Relaxed surfaces of Al2TiO5 (Cmcm)

Miller indices refer to the conventional cell with roughly a = 3.6 Å, b = 9.3 Å, c = 9.7 Å. A slab's termination, or an adsorbate's site, needn't be the most stable one. Unless it was free, the lattice is the bulk crystal's, which may come from another functional.

A (110) slab (12 Al, 30 O and 6 Ti atoms), relaxed in r2SCAN:
48
Lattice="5.0067 0 0 0 9.6709 0 0 0 23.5016" pbc="T T F"
O 1.262 0.696 7.365
O 1.262 4.139 7.365
O 1.889 7.253 7.713
Ti 2.104 2.418 7.814
Al 2.553 5.356 8.075
Al 2.553 9.15 8.075
O 3.474 1.145 8.188
O 3.474 3.69 8.188
O 4.237 5.944 8.403
O 4.237 8.562 8.403
Al 0.047 0.559 8.822
Al 0.047 4.276 8.822
Ti 0.459 7.253 8.903
O 0.874 2.418 9.23
O 1.48 5.445 9.498
O 1.48 9.061 9.498
O 4.719 0.651 10.685
O 4.719 4.184 10.685
O 0.378 7.253 10.919
Ti 0.815 2.418 11.197
Al 1.192 5.378 11.309
Al 1.192 9.128 11.309
O 2.034 1.131 11.634
O 2.034 3.704 11.634
O 2.825 5.967 11.867
O 2.825 8.539 11.867
Al 3.667 0.542 12.193
Al 3.667 4.293 12.193
Ti 4.044 7.253 12.304
O 4.481 2.418 12.582
O 0.14 5.487 12.816
O 0.14 9.02 12.816
O 3.38 0.609 14.004
O 3.38 4.226 14.004
O 3.985 7.253 14.271
Ti 4.4 2.418 14.598
Al 4.812 5.395 14.68
Al 4.812 9.112 14.68
O 0.622 1.109 15.098
O 0.622 3.727 15.098
O 1.385 5.981 15.314
O 1.385 8.526 15.314
Al 2.306 0.521 15.426
Al 2.306 4.315 15.426
Ti 2.755 7.253 15.687
O 2.97 2.418 15.789
O 3.597 5.532 16.137
O 3.597 8.975 16.137

A (110) slab with CO added as an adsorbate (24 Al, 1 C, 61 O and 12 Ti atoms), relaxed in r2SCAN with the first 48 atoms held:
98
Lattice="-10.0134 0 0 -5.0067 -9.6709 0 0 0 23.5016" pbc="T T F"
O -13.758 -8.975 6.115
O -8.751 -8.975 6.115
O -8.751 -5.532 6.115
O -3.745 -5.532 6.115
O -8.124 -2.418 6.463
O -3.117 -2.418 6.463
Ti -12.916 -7.253 6.564
Ti -7.91 -7.253 6.564
Al -7.46 -4.315 6.825
Al -2.453 -4.315 6.825
Al -7.46 -0.521 6.825
Al -2.453 -0.521 6.825
O -11.546 -8.526 6.938
O -6.539 -8.526 6.938
O -11.546 -5.981 6.938
O -6.539 -5.981 6.938
O -10.783 -3.727 7.153
O -5.777 -3.727 7.153
O -5.777 -1.109 7.153
O -0.77 -1.109 7.153
Al -9.966 -9.112 7.572
Al -4.96 -9.112 7.572
Al -9.966 -5.395 7.572
Al -4.96 -5.395 7.572
Ti -9.555 -2.418 7.653
Ti -4.548 -2.418 7.653
O -9.14 -7.253 7.98
O -4.133 -7.253 7.98
O -8.534 -4.226 8.248
O -3.527 -4.226 8.248
O -8.534 -0.609 8.248
O -3.527 -0.609 8.248
O -10.301 -9.02 9.435
O -5.295 -9.02 9.435
O -10.301 -5.487 9.435
O -5.295 -5.487 9.435
O -9.635 -2.418 9.669
O -4.628 -2.418 9.669
Ti -9.199 -7.253 9.947
Ti -4.192 -7.253 9.947
Al -8.821 -4.293 10.059
Al -3.815 -4.293 10.059
Al -8.821 -0.542 10.059
Al -3.815 -0.542 10.059
O -12.987 -8.539 10.384
O -7.98 -8.539 10.384
O -12.987 -5.967 10.384
O -7.98 -5.967 10.384
O -7.187 -3.704 10.616
O -2.182 -3.702 10.624
O -7.187 -1.131 10.616
O -2.182 -1.134 10.624
Al -11.353 -9.127 10.942
Al -6.348 -9.134 10.94
Al -11.355 -5.373 10.94
Al -6.346 -5.379 10.942
Ti -10.972 -2.418 11.076
Ti -5.969 -2.418 11.051
O -10.538 -7.26 11.331
O -5.531 -7.246 11.332
O -9.872 -4.184 11.568
O -4.866 -4.184 11.567
O -9.873 -0.651 11.568
O -4.866 -0.652 11.567
O -6.637 -9.054 12.745
O -11.643 -5.453 12.745
O -11.642 -9.065 12.753
O -6.635 -5.441 12.753
O -11.017 -2.418 13.049
O -6.033 -2.418 13.02
Ti -5.612 -7.256 13.342
Ti -10.619 -7.25 13.342
Al -10.215 -4.262 13.432
Al -5.208 -4.281 13.426
Al -10.215 -0.573 13.432
Al -5.207 -0.554 13.426
O -14.4 -8.564 13.841
O -9.392 -8.562 13.846
O -9.393 -5.942 13.842
O -4.385 -5.944 13.846
O -8.629 -3.693 14.075
O -3.629 -3.69 14.065
O -8.628 -1.143 14.075
O -3.629 -1.145 14.064
Al -12.716 -9.148 14.174
Al -7.705 -9.138 14.168
Al -12.712 -5.368 14.168
Al -7.71 -5.358 14.174
Ti -7.259 -2.418 14.435
O -12.052 -7.259 14.536
O -7.045 -7.247 14.536
Ti -2.289 -2.417 14.485
O -11.427 -4.172 14.883
O -6.413 -4.139 14.891
O -6.413 -0.696 14.891
O -1.413 -0.663 14.883
C -2.785 -2.416 16.755
O -2.96 -2.414 17.863

A (110) slab with CO added as an adsorbate (24 Al, 1 C, 61 O and 12 Ti atoms), relaxed in r2SCAN with the first 48 atoms held:
98
Lattice="-10.0134 0 0 -5.0067 -9.6709 0 0 0 23.5016" pbc="T T F"
O -13.758 -8.975 6.115
O -8.751 -8.975 6.115
O -8.751 -5.532 6.115
O -3.745 -5.532 6.115
O -8.124 -2.418 6.463
O -3.117 -2.418 6.463
Ti -12.916 -7.253 6.564
Ti -7.91 -7.253 6.564
Al -7.46 -4.315 6.825
Al -2.453 -4.315 6.825
Al -7.46 -0.521 6.825
Al -2.453 -0.521 6.825
O -11.546 -8.526 6.938
O -6.539 -8.526 6.938
O -11.546 -5.981 6.938
O -6.539 -5.981 6.938
O -10.783 -3.727 7.153
O -5.777 -3.727 7.153
O -5.777 -1.109 7.153
O -0.77 -1.109 7.153
Al -9.966 -9.112 7.572
Al -4.96 -9.112 7.572
Al -9.966 -5.395 7.572
Al -4.96 -5.395 7.572
Ti -9.555 -2.418 7.653
Ti -4.548 -2.418 7.653
O -9.14 -7.253 7.98
O -4.133 -7.253 7.98
O -8.534 -4.226 8.248
O -3.527 -4.226 8.248
O -8.534 -0.609 8.248
O -3.527 -0.609 8.248
O -10.301 -9.02 9.435
O -5.295 -9.02 9.435
O -10.301 -5.487 9.435
O -5.295 -5.487 9.435
O -9.635 -2.418 9.669
O -4.628 -2.418 9.669
Ti -9.199 -7.253 9.947
Ti -4.192 -7.253 9.947
Al -8.821 -4.293 10.059
Al -3.815 -4.293 10.059
Al -8.821 -0.542 10.059
Al -3.815 -0.542 10.059
O -12.987 -8.539 10.384
O -7.98 -8.539 10.384
O -12.987 -5.967 10.384
O -7.98 -5.967 10.384
O -7.185 -3.703 10.61
O -2.18 -3.703 10.612
O -7.191 -1.126 10.633
O -2.183 -1.132 10.617
Al -6.348 -9.131 10.94
Al -11.354 -5.376 10.94
Al -6.345 -5.377 10.939
Al -11.353 -9.117 10.968
Ti -10.975 -2.418 11.051
Ti -5.972 -2.416 11.051
O -10.544 -7.267 11.338
O -5.536 -7.252 11.324
O -9.868 -4.179 11.563
O -4.859 -4.187 11.563
O -9.872 -0.656 11.562
O -4.875 -0.636 11.573
O -6.633 -9.062 12.747
O -11.633 -5.434 12.745
O -6.625 -5.446 12.747
O -11.652 -9.054 12.81
O -11.026 -2.408 13.017
O -6.022 -2.442 13.009
Ti -5.599 -7.254 13.33
Ti -10.626 -7.251 13.363
Al -10.197 -4.282 13.422
Al -5.188 -4.282 13.423
Al -10.198 -0.563 13.418
Al -5.194 -0.557 13.438
O -14.382 -8.565 13.792
O -9.38 -5.952 13.834
O -4.373 -5.946 13.841
O -9.393 -8.565 13.88
O -3.603 -1.148 14.039
O -8.616 -3.708 14.055
O -3.614 -3.692 14.075
O -8.632 -1.164 14.094
Al -7.701 -9.145 14.17
Al -7.696 -5.376 14.169
Al -12.699 -5.348 14.176
Al -12.731 -9.196 14.263
Ti -7.242 -2.448 14.427
Ti -2.239 -2.411 14.432
O -7.029 -7.253 14.535
O -12.021 -7.159 14.575
O -6.406 -4.156 14.89
O -11.404 -4.124 14.881
O -6.376 -0.759 14.896
O -1.398 -0.684 14.891
C -13.242 -8.816 16.354
O -13.482 -8.536 17.414

A (110) slab (24 Al, 60 O and 12 Ti atoms), relaxed in HSE06+D4 with the first 48 atoms held:
96
Lattice="-10.0134 0 0 -5.0067 -9.6709 0 0 0 23.5016" pbc="T T F"
O -13.758 -8.975 6.115
O -8.751 -8.975 6.115
O -8.751 -5.532 6.115
O -3.745 -5.532 6.115
O -8.124 -2.418 6.463
O -3.117 -2.418 6.463
Ti -12.916 -7.253 6.564
Ti -7.91 -7.253 6.564
Al -7.46 -4.315 6.825
Al -2.453 -4.315 6.825
Al -7.46 -0.521 6.825
Al -2.453 -0.521 6.825
O -11.546 -8.526 6.938
O -6.539 -8.526 6.938
O -11.546 -5.981 6.938
O -6.539 -5.981 6.938
O -10.783 -3.727 7.153
O -5.777 -3.727 7.153
O -5.777 -1.109 7.153
O -0.77 -1.109 7.153
Al -9.966 -9.112 7.572
Al -4.96 -9.112 7.572
Al -9.966 -5.395 7.572
Al -4.96 -5.395 7.572
Ti -9.555 -2.418 7.653
Ti -4.548 -2.418 7.653
O -9.14 -7.253 7.98
O -4.133 -7.253 7.98
O -8.534 -4.226 8.248
O -3.527 -4.226 8.248
O -8.534 -0.609 8.248
O -3.527 -0.609 8.248
O -10.301 -9.02 9.435
O -5.295 -9.02 9.435
O -10.301 -5.487 9.435
O -5.295 -5.487 9.435
O -9.635 -2.418 9.669
O -4.628 -2.418 9.669
Ti -9.199 -7.253 9.947
Ti -4.192 -7.253 9.947
Al -8.821 -4.293 10.059
Al -3.815 -4.293 10.059
Al -8.821 -0.542 10.059
Al -3.815 -0.542 10.059
O -12.987 -8.539 10.384
O -7.98 -8.539 10.384
O -12.987 -5.967 10.384
O -7.98 -5.967 10.384
O -7.191 -3.7 10.599
O -2.184 -3.7 10.599
O -7.191 -1.135 10.599
O -2.184 -1.135 10.599
Al -11.358 -9.137 10.919
Al -6.352 -9.137 10.919
Al -11.358 -5.369 10.919
Al -6.352 -5.369 10.919
Ti -10.987 -2.418 11.021
Ti -5.98 -2.418 11.021
O -10.522 -7.253 11.313
O -5.515 -7.253 11.313
O -9.886 -4.172 11.54
O -4.879 -4.172 11.54
O -9.886 -0.663 11.54
O -4.879 -0.663 11.54
O -11.632 -9.051 12.717
O -6.626 -9.051 12.717
O -11.632 -5.455 12.717
O -6.626 -5.455 12.717
O -11.055 -2.418 12.966
O -6.048 -2.418 12.966
Ti -10.615 -7.253 13.312
Ti -5.608 -7.253 13.312
Al -10.212 -4.28 13.388
Al -5.206 -4.28 13.388
Al -10.212 -0.555 13.388
Al -5.206 -0.555 13.388
O -14.399 -8.563 13.8
O -9.393 -8.563 13.8
O -9.393 -5.944 13.8
O -4.386 -5.944 13.8
O -8.634 -3.689 14.003
O -3.627 -3.689 14.003
O -8.634 -1.147 14.003
O -3.627 -1.147 14.003
Al -12.721 -9.155 14.116
Al -7.714 -9.155 14.116
Al -12.721 -5.351 14.116
Al -7.714 -5.351 14.116
Ti -7.275 -2.418 14.357
Ti -2.268 -2.418 14.357
O -12.043 -7.253 14.479
O -7.036 -7.253 14.479
O -11.439 -4.124 14.824
O -6.432 -4.124 14.824
O -6.432 -0.712 14.824
O -1.425 -0.712 14.824

A (110) slab with CO added as an adsorbate (24 Al, 1 C, 61 O and 12 Ti atoms), relaxed in HSE06+D4 with the first 48 atoms held:
98
Lattice="-10.0134 0 0 -5.0067 -9.6709 0 0 0 23.5016" pbc="T T F"
O -13.758 -8.975 6.115
O -8.751 -8.975 6.115
O -8.751 -5.532 6.115
O -3.745 -5.532 6.115
O -8.124 -2.418 6.463
O -3.117 -2.418 6.463
Ti -12.916 -7.253 6.564
Ti -7.91 -7.253 6.564
Al -7.46 -4.315 6.825
Al -2.453 -4.315 6.825
Al -7.46 -0.521 6.825
Al -2.453 -0.521 6.825
O -11.546 -8.526 6.938
O -6.539 -8.526 6.938
O -11.546 -5.981 6.938
O -6.539 -5.981 6.938
O -10.783 -3.727 7.153
O -5.777 -3.727 7.153
O -5.777 -1.109 7.153
O -0.77 -1.109 7.153
Al -9.966 -9.112 7.572
Al -4.96 -9.112 7.572
Al -9.966 -5.395 7.572
Al -4.96 -5.395 7.572
Ti -9.555 -2.418 7.653
Ti -4.548 -2.418 7.653
O -9.14 -7.253 7.98
O -4.133 -7.253 7.98
O -8.534 -4.226 8.248
O -3.527 -4.226 8.248
O -8.534 -0.609 8.248
O -3.527 -0.609 8.248
O -10.301 -9.02 9.435
O -5.295 -9.02 9.435
O -10.301 -5.487 9.435
O -5.295 -5.487 9.435
O -9.635 -2.418 9.669
O -4.628 -2.418 9.669
Ti -9.199 -7.253 9.947
Ti -4.192 -7.253 9.947
Al -8.821 -4.293 10.059
Al -3.815 -4.293 10.059
Al -8.821 -0.542 10.059
Al -3.815 -0.542 10.059
O -12.987 -8.539 10.384
O -7.98 -8.539 10.384
O -12.987 -5.967 10.384
O -7.98 -5.967 10.384
O -7.187 -3.7 10.599
O -2.182 -3.697 10.607
O -7.187 -1.135 10.599
O -2.182 -1.138 10.607
Al -11.358 -9.137 10.918
Al -6.353 -9.144 10.915
Al -11.36 -5.362 10.915
Al -6.351 -5.369 10.918
Ti -10.979 -2.418 11.047
Ti -5.978 -2.418 11.022
O -10.517 -7.262 11.315
O -5.51 -7.245 11.315
O -9.883 -4.172 11.545
O -4.877 -4.173 11.544
O -9.883 -0.663 11.545
O -4.877 -0.663 11.544
O -11.632 -9.055 12.719
O -6.626 -9.041 12.71
O -11.633 -5.466 12.71
O -6.625 -5.451 12.719
O -11.037 -2.418 12.998
O -6.054 -2.418 12.968
Ti -5.607 -7.256 13.31
Ti -10.613 -7.25 13.31
Al -10.217 -4.27 13.397
Al -5.209 -4.289 13.388
Al -10.217 -0.565 13.397
Al -5.209 -0.547 13.388
O -14.399 -8.563 13.8
O -9.39 -8.561 13.805
O -9.393 -5.944 13.8
O -4.384 -5.945 13.805
O -8.63 -3.69 14.019
O -3.63 -3.687 14.003
O -8.63 -1.145 14.019
O -3.63 -1.148 14.003
Al -12.721 -9.154 14.12
Al -7.708 -9.144 14.112
Al -12.715 -5.362 14.112
Al -7.714 -5.353 14.12
Ti -7.272 -2.418 14.361
Ti -2.302 -2.418 14.404
O -12.041 -7.259 14.482
O -7.034 -7.248 14.482
O -11.44 -4.16 14.825
O -6.424 -4.125 14.834
O -6.424 -0.711 14.834
O -1.426 -0.676 14.825
C -2.862 -2.417 16.67
O -3.101 -2.415 17.761
